Relaxed structures: R3c BiFeO3(11-20) on F-43m AlAs(110)

1 cell of BiFeO3(11-20) on 2 of AlAs(110), with [1-10-1] along [001]; the film is strained by +2.0% and +1.2% in the plane and −0.9% along its normal. The learned potential PET-MAD placed the film on the substrate, for up to three pairs of terminations. DFT then relaxed up to 6 Å on each side of the interface, with the rest of the substrate held and the rest of the film rigid, and the same atoms of each slab alone.

The interface (18 Al, 18 As, 14 Bi, 14 Fe and 42 O atoms), relaxed in r2SCAN+rVV10:
106
Lattice="0 5.6672 0 -8.0146 0 0 0 0 50.4" pbc="T T F"
As -6.015 4.08 7.126
As -2.008 4.08 7.126
Al -4.011 5.238 7.805
Al -0.003 5.238 7.805
Al -6.01 2.849 9.248
Al -2.003 2.849 9.248
As -4.008 1.425 9.361
As -0.001 1.425 9.361
As -6.01 4.222 11.324
As -2.003 4.222 11.324
Al -8.013 5.653 11.364
Al -4.006 5.653 11.364
As -4.007 1.417 13.347
As 0 1.417 13.347
Al -6.011 2.834 13.347
Al -2.004 2.834 13.347
Al -4.007 0 15.351
Al 0 0 15.351
As -6.011 4.25 15.351
As -2.004 4.25 15.351
As -4.007 1.417 17.354
As 0 1.417 17.354
Al -6.011 2.834 17.354
Al -2.004 2.834 17.354
As -6.009 4.304 19.331
Al -0.052 5.63 19.31
Al -4.003 0.026 19.369
As -2.055 4.232 19.367
As -0.01 1.52 21.156
Al -5.963 2.805 21.24
As -3.999 1.379 21.422
Al -2.006 2.894 21.436
As -1.964 4.48 23.33
Al -0.264 0.615 23.351
Al -4.972 0.441 23.5
As -5.912 3.824 23.468
O -6.646 0.928 24.052
O -1.346 1.583 24.349
O -4.128 0.782 25.019
Bi -0.288 3.395 25.146
Bi -4.293 3.183 25.617
Fe -2.218 0.441 25.687
Fe -6.4 0.408 25.92
O -0.202 0.077 26.173
O -2.549 4.544 26.725
O -5.819 1.938 26.877
O -5.694 4.622 26.887
O -2.299 1.659 27.21
O -0.174 3.14 28.135
Fe -2.21 3.488 28.242
Fe -6.299 3.402 28.302
Bi -0.5 0.93 28.437
Bi -4.369 0.924 28.473
O -4.15 3.093 28.718
O -6.272 1.618 29.474
O -1.836 4.843 29.588
O -1.896 1.986 29.868
O -6.289 4.463 29.948
O -4.179 0.272 30.731
Fe -6.299 0.546 31.084
Fe -2.292 0.545 31.081
Bi -4.507 3.703 31.078
Bi -0.5 3.704 31.089
O -0.17 0.272 31.435
O -2.284 4.463 32.217
O -5.856 1.933 32.347
O -5.855 4.765 32.571
O -2.282 1.63 32.701
O -0.171 3.106 33.484
Bi -4.507 0.871 33.842
Bi -0.5 0.869 33.831
Fe -6.3 3.379 33.835
Fe -2.292 3.379 33.838
O -4.178 3.105 34.189
O -6.291 1.629 34.97
O -1.849 4.767 35.1
O -1.848 1.931 35.325
O -6.289 4.463 35.454
O -4.179 0.272 36.238
Fe -6.299 0.546 36.591
Fe -2.292 0.545 36.588
Bi -4.507 3.703 36.585
Bi -0.5 3.704 36.596
O -0.17 0.272 36.942
O -2.284 4.463 37.723
O -5.856 1.933 37.853
O -5.836 4.799 38.086
O -2.307 1.638 38.179
O -0.071 3.176 38.849
Bi -0.331 1.003 39.158
Bi -4.447 0.919 39.296
Fe -6.263 3.504 39.444
Fe -2.342 3.474 39.371
O -4.221 3.117 39.709
O -6.375 1.7 40.476
O -1.544 2.145 40.632
O -1.908 4.756 40.742
O -6.654 4.533 41.06
O -3.945 0.848 41.585
Fe -6.714 0.528 41.967
Fe -2.132 0.925 41.954
Bi -0.672 3.698 42.147
Bi -4.545 2.729 42.449
O -0.507 0.265 42.588
O -2.477 2.456 43.099
O -5.939 1.415 43.33

The strained slab of R3c BiFeO3(11-20) alone (14 Bi, 14 Fe and 42 O atoms), relaxed in r2SCAN+rVV10:
70
Lattice="0 5.6672 0 -8.0146 0 0 0 0 32" pbc="T T F"
O -1.916 1.556 6.524
O -6.479 2.438 6.713
O -4.452 0.235 7.188
Bi -0.489 2.792 7.453
Bi -4.646 3.66 7.661
Fe -2.662 0.514 7.812
Fe -6.135 0.855 7.8
O -7.992 0.855 8.267
O -2.635 4.489 8.762
O -5.919 4.724 9.023
O -5.515 2.085 9.123
O -2.441 1.654 9.37
O -0.201 3.103 10.074
Fe -2.27 3.484 10.378
Bi -0.439 0.918 10.534
Fe -6.314 3.435 10.464
Bi -4.343 0.964 10.636
O -4.148 3.142 10.986
O -6.368 1.63 11.6
O -1.837 4.798 11.728
O -1.845 1.972 11.991
O -6.297 4.474 12.108
O -4.187 0.283 12.891
Fe -6.307 0.556 13.244
Fe -2.3 0.556 13.241
Bi -4.515 3.714 13.238
Bi -0.508 3.715 13.249
O -0.178 0.282 13.595
O -2.292 4.474 14.377
O -5.864 1.944 14.507
O -5.864 4.775 14.731
O -2.29 1.641 14.861
O -0.179 3.117 15.644
Bi -4.515 0.882 16.002
Bi -0.508 0.88 15.991
Fe -6.308 3.39 15.995
Fe -2.3 3.39 15.998
O -4.186 3.116 16.349
O -6.299 1.64 17.13
O -1.857 4.777 17.26
O -1.856 1.942 17.485
O -6.297 4.474 17.614
O -4.187 0.283 18.398
Fe -2.3 0.556 18.748
Bi -4.515 3.714 18.745
Fe -6.307 0.556 18.751
Bi -0.508 3.715 18.755
O -0.178 0.282 19.102
O -2.292 4.474 19.883
O -5.864 1.944 20.014
O -5.845 4.809 20.246
O -2.315 1.649 20.339
O -0.08 3.187 21.009
Bi -0.339 1.014 21.318
Bi -4.455 0.93 21.456
Fe -2.35 3.485 21.531
Fe -6.271 3.514 21.604
O -4.229 3.128 21.869
O -6.383 1.71 22.636
O -1.552 2.155 22.792
O -1.916 4.767 22.902
O -6.662 4.544 23.22
O -3.954 0.858 23.745
Fe -6.722 0.539 24.127
Fe -2.14 0.936 24.114
Bi -0.68 3.709 24.307
Bi -4.553 2.74 24.609
O -0.515 0.275 24.748
O -2.485 2.467 25.259
O -5.947 1.425 25.49

The interface (18 Al, 18 As, 14 Bi, 14 Fe and 42 O atoms), relaxed in r2SCAN+rVV10:
106
Lattice="0 5.6672 0 -8.0146 0 0 0 0 50.4" pbc="T T F"
As -6.015 4.08 7.069
As -2.008 4.08 7.069
Al -4.011 5.238 7.749
Al -0.003 5.238 7.749
Al -6.01 2.849 9.191
Al -2.003 2.849 9.191
As -4.008 1.425 9.304
As -0.001 1.425 9.304
As -6.01 4.222 11.268
As -2.003 4.222 11.268
Al -8.013 5.653 11.307
Al -4.006 5.653 11.307
As -4.007 1.417 13.29
As 0 1.417 13.29
Al -6.011 2.834 13.29
Al -2.004 2.834 13.29
Al -4.007 0 15.294
Al 0 0 15.294
As -6.011 4.25 15.294
As -2.004 4.25 15.294
As -4.007 1.417 17.298
As 0 1.417 17.298
Al -6.011 2.834 17.298
Al -2.004 2.834 17.298
Al -0.003 0.031 19.319
As -6.044 4.246 19.312
As -1.987 4.271 19.281
Al -4.023 5.625 19.259
As -4.002 1.448 21.164
Al -6.008 2.807 21.314
Al -2.036 2.848 21.263
As -0.025 1.435 21.36
As -2.177 4.305 23.242
As -5.962 4.355 23.208
Al -0.087 5.599 23.303
Al -3.999 0.529 23.391
O -5.372 1.349 24.201
O -2.693 1.412 24.358
O -0.064 0.533 24.974
Bi -0.857 2.799 25.274
Bi -4.664 3.088 25.299
Fe -6.248 0.443 25.699
Fe -2.457 0.21 25.806
O -4.281 5.567 26.087
O -6.337 2.137 26.594
O -1.724 4.381 26.752
O -1.954 1.657 26.968
O -6.486 4.914 27.24
O -4.272 3.339 28.083
Fe -6.345 3.029 28.291
Fe -2.376 3.026 28.3
Bi -4.554 5.51 28.398
Bi -0.463 5.491 28.37
O -0.249 3.316 28.714
O -2.395 4.802 29.414
O -5.972 1.626 29.566
O -5.973 4.441 29.832
O -2.382 1.952 29.919
O -0.272 0.476 30.702
Bi -0.6 2.713 31.049
Fe -6.4 0.203 31.052
Fe -2.392 0.203 31.055
Bi -4.608 2.711 31.06
O -4.278 0.477 31.406
O -6.392 1.953 32.187
O -1.949 4.482 32.318
O -1.949 1.651 32.542
O -6.39 4.786 32.672
O -4.279 3.31 33.455
Fe -6.4 3.036 33.809
Fe -2.393 3.036 33.806
Bi -4.608 5.546 33.802
Bi -0.6 5.545 33.813
O -0.271 3.31 34.16
O -2.385 4.786 34.941
O -5.957 1.649 35.071
O -5.956 4.485 35.296
O -2.382 1.952 35.425
O -0.272 0.476 36.209
Fe -6.4 0.203 36.559
Fe -2.392 0.203 36.562
Bi -4.608 2.711 36.566
Bi -0.6 2.713 36.556
O -4.278 0.477 36.913
O -6.392 1.953 37.694
O -1.949 4.482 37.824
O -1.954 1.624 38.029
O -6.352 4.787 38.166
O -4.2 3.336 38.877
Bi -4.438 5.495 39.166
Bi -0.531 5.531 39.25
Fe -2.318 3.015 39.334
Fe -6.406 3.073 39.291
O -0.275 3.316 39.597
O -5.73 1.73 40.465
O -2.373 4.828 40.461
O -5.868 4.376 40.811
O -2.57 2.023 40.926
O -0.074 0.481 41.421
Fe -6.253 0.32 41.743
Fe -2.622 0.334 41.879
Bi -4.696 2.685 42.129
O -4.416 0.438 42.342
Bi -0.543 2.343 42.407
O -6.505 1.796 43.03
O -1.798 0.986 43.369

The strained slab of R3c BiFeO3(11-20) alone (14 Bi, 14 Fe and 42 O atoms), relaxed in r2SCAN+rVV10:
70
Lattice="0 5.6672 0 -8.0146 0 0 0 0 33.6" pbc="T T F"
O -5.767 1.078 7.19
O -2.517 1.84 7.551
O -0.4 0.357 8.184
Bi -4.516 2.367 8.225
Bi -0.697 2.668 8.471
Fe -6.608 0.312 8.647
Fe -2.234 0.249 8.786
O -4.11 0.476 9.185
O -6.66 1.943 9.684
O -1.857 4.28 9.714
O -1.715 1.618 10.115
O -6.411 4.772 10.143
O -4.279 3.252 10.98
Fe -6.35 2.969 11.245
Fe -2.39 3.029 11.298
Bi -4.589 5.472 11.328
Bi -0.435 5.466 11.434
O -0.245 3.293 11.729
O -2.376 4.792 12.389
O -5.941 1.579 12.543
O -6.01 4.407 12.818
O -2.383 1.94 12.903
O -0.273 0.464 13.687
Fe -6.401 0.19 14.037
Fe -2.393 0.19 14.04
Bi -4.608 2.699 14.045
Bi -0.601 2.7 14.034
O -4.279 0.464 14.391
O -6.393 1.94 15.172
O -1.95 4.47 15.303
O -1.949 1.638 15.527
O -6.39 4.773 15.657
O -4.28 3.297 16.44
Fe -6.4 3.024 16.794
Fe -2.394 3.024 16.791
Bi -4.608 5.534 16.787
Bi -0.601 5.532 16.798
O -0.272 3.298 17.145
O -2.385 4.774 17.926
O -5.957 1.636 18.056
O -5.957 4.472 18.281
O -2.383 1.94 18.41
O -0.273 0.464 19.193
Fe -6.401 0.19 19.544
Fe -2.393 0.19 19.547
Bi -0.601 2.7 19.54
Bi -4.608 2.699 19.551
O -4.279 0.464 19.898
O -6.393 1.94 20.679
O -1.95 4.47 20.809
O -1.954 1.611 21.014
O -6.353 4.775 21.151
O -4.2 3.324 21.862
Bi -4.439 5.482 22.151
Bi -0.532 5.518 22.235
Fe -2.319 3.002 22.319
Fe -6.407 3.061 22.276
O -0.276 3.303 22.582
O -2.374 4.816 23.445
O -5.731 1.718 23.45
O -5.869 4.363 23.796
O -2.571 2.011 23.911
O -0.075 0.469 24.407
Fe -6.254 0.307 24.728
Fe -2.623 0.322 24.864
Bi -4.696 2.672 25.114
O -4.416 0.426 25.327
Bi -0.544 2.33 25.392
O -6.506 1.784 26.015
O -1.799 0.973 26.354

The interface (18 Al, 18 As, 14 Bi, 14 Fe and 42 O atoms), relaxed in r2SCAN+rVV10:
106
Lattice="0 5.6672 0 -8.0146 0 0 0 0 50.4" pbc="T T F"
As -6.015 4.08 7.055
As -2.008 4.08 7.055
Al -4.011 5.238 7.734
Al -0.003 5.238 7.734
Al -6.01 2.849 9.177
Al -2.003 2.849 9.177
As -4.008 1.425 9.29
As -0.001 1.425 9.29
As -6.01 4.222 11.253
As -2.003 4.222 11.253
Al -8.013 5.653 11.293
Al -4.006 5.653 11.293
As -4.007 1.417 13.276
As 0 1.417 13.276
Al -6.011 2.834 13.276
Al -2.004 2.834 13.276
Al -4.007 0 15.28
Al 0 0 15.28
As -6.011 4.25 15.28
As -2.004 4.25 15.28
As -4.007 1.417 17.283
As 0 1.417 17.283
Al -6.011 2.834 17.283
Al -2.004 2.834 17.283
Al -0.007 0.001 19.289
As -6.026 4.263 19.272
As -1.992 4.253 19.27
Al -4.004 5.652 19.258
As -3.994 1.54 21.15
Al -6.052 2.82 21.25
As -8.001 1.351 21.339
Al -1.926 2.838 21.267
Al -4.059 0.038 22.984
As -6.005 4.197 23.24
As -1.997 4.344 23.179
Al -0.198 0.508 23.669
O -1.436 1.501 24.508
O -4.083 0.325 24.747
O -6.993 1.153 24.806
Bi -3.953 3.753 25.144
Bi -7.999 3.065 25.553
Fe -5.531 1.016 26.05
Fe -2.255 0.901 26.087
O -3.847 1.547 26.812
O -6.261 2.63 26.858
O -1.439 5.119 26.957
O -1.294 2.266 27.152
O -5.891 5.438 27.39
O -3.782 4.001 28.298
Fe -5.84 3.671 28.415
Fe -1.891 3.675 28.415
Bi -0.007 0.461 28.562
Bi -4.028 0.502 28.816
O -7.799 3.969 28.863
O -1.86 5.467 29.645
O -5.468 2.284 29.743
O -1.923 2.647 30.111
O -5.582 5.076 30.074
O -7.827 1.171 30.894
Fe -5.941 0.898 31.245
Fe -1.933 0.898 31.248
Bi -0.141 3.408 31.241
Bi -4.148 3.406 31.252
O -3.818 1.172 31.599
O -5.932 2.648 32.38
O -1.49 5.178 32.51
O -1.489 2.346 32.735
O -5.93 5.481 32.864
O -3.82 4.005 33.648
Bi -4.148 0.574 33.995
Bi -0.141 0.573 34.005
Fe -5.94 3.732 34.001
Fe -1.933 3.732 33.998
O -7.826 4.006 34.352
O -1.925 5.482 35.133
O -5.497 2.344 35.264
O -5.496 5.18 35.488
O -1.923 2.647 35.618
O -7.827 1.171 36.401
Bi -0.141 3.408 36.748
Fe -5.941 0.898 36.752
Fe -1.933 0.898 36.755
Bi -4.148 3.406 36.759
O -3.818 1.172 37.105
O -5.932 2.648 37.887
O -1.49 5.178 38.017
O -1.485 2.346 38.215
O -5.971 5.547 38.409
O -3.864 3.979 39.069
Bi -0.145 0.534 39.429
Bi -4.136 0.615 39.457
Fe -2.026 3.736 39.458
Fe -5.82 3.686 39.572
O -7.716 3.989 39.937
O -1.952 5.433 40.531
O -5.48 2.166 40.671
O -1.946 2.635 40.962
O -5.304 5.052 40.984
O -7.836 0.758 41.934
Fe -5.959 0.8 41.973
Bi -0.195 3.136 42.079
Fe -1.623 0.196 42.347
Bi -3.688 2.931 42.734
O -1.574 4.28 43.198
O -2.309 1.5 43.397
O -5.208 1.575 43.395

The strained slab of R3c BiFeO3(11-20) alone (14 Bi, 14 Fe and 42 O atoms), relaxed in r2SCAN+rVV10:
70
Lattice="0 5.6672 0 -8.0146 0 0 0 0 32" pbc="T T F"
O -5.865 1.907 6.469
O -5.762 4.505 6.672
O -0.509 1.109 6.848
Bi -7.598 2.996 7.198
Fe -5.646 0.4 7.6
Bi -4.371 3.15 7.559
O -3.776 0.746 7.891
Fe -1.885 0.759 7.988
O -6.09 2.691 8.854
O -1.301 4.984 9.008
O -1.55 2.136 9.232
O -6.021 5.515 9.387
O -3.828 3.971 9.985
Fe -1.888 3.63 10.34
Bi -4.075 0.49 10.512
Bi -0.099 0.512 10.519
Fe -5.931 3.733 10.492
O -7.804 3.982 10.93
O -2.009 5.508 11.584
O -5.425 2.316 11.717
O -5.402 5.144 11.964
O -1.899 2.671 12.081
O -7.803 1.195 12.864
Fe -5.917 0.921 13.215
Fe -1.909 0.921 13.218
Bi -4.124 3.429 13.222
Bi -0.117 3.431 13.211
O -3.795 1.195 13.569
O -5.908 2.671 14.35
O -1.466 5.201 14.48
O -1.465 2.369 14.705
O -5.906 5.504 14.835
O -3.796 4.028 15.618
Bi -4.124 0.597 15.965
Bi -0.117 0.596 15.976
Fe -5.916 3.755 15.971
Fe -1.91 3.755 15.968
O -7.802 4.029 16.322
O -1.901 5.505 17.103
O -5.473 2.367 17.234
O -5.473 5.203 17.458
O -1.899 2.671 17.588
O -7.803 1.195 18.371
Fe -5.917 0.921 18.722
Fe -1.909 0.921 18.725
Bi -4.124 3.429 18.729
Bi -0.117 3.431 18.718
O -3.795 1.195 19.076
O -5.909 2.671 19.857
O -1.466 5.201 19.987
O -1.461 2.369 20.185
O -5.947 5.57 20.379
O -3.84 4.002 21.039
Bi -4.112 0.638 21.427
Bi -0.121 0.557 21.399
Fe -2.002 3.759 21.428
Fe -5.796 3.709 21.542
O -7.692 4.012 21.907
O -1.928 5.456 22.501
O -5.456 2.189 22.641
O -1.922 2.658 22.932
O -5.28 5.075 22.954
O -7.812 0.781 23.904
Fe -5.935 0.823 23.943
Bi -0.171 3.159 24.049
Fe -1.599 0.219 24.317
Bi -3.664 2.954 24.704
O -1.55 4.303 25.168
O -2.286 1.523 25.367
O -5.184 1.598 25.365
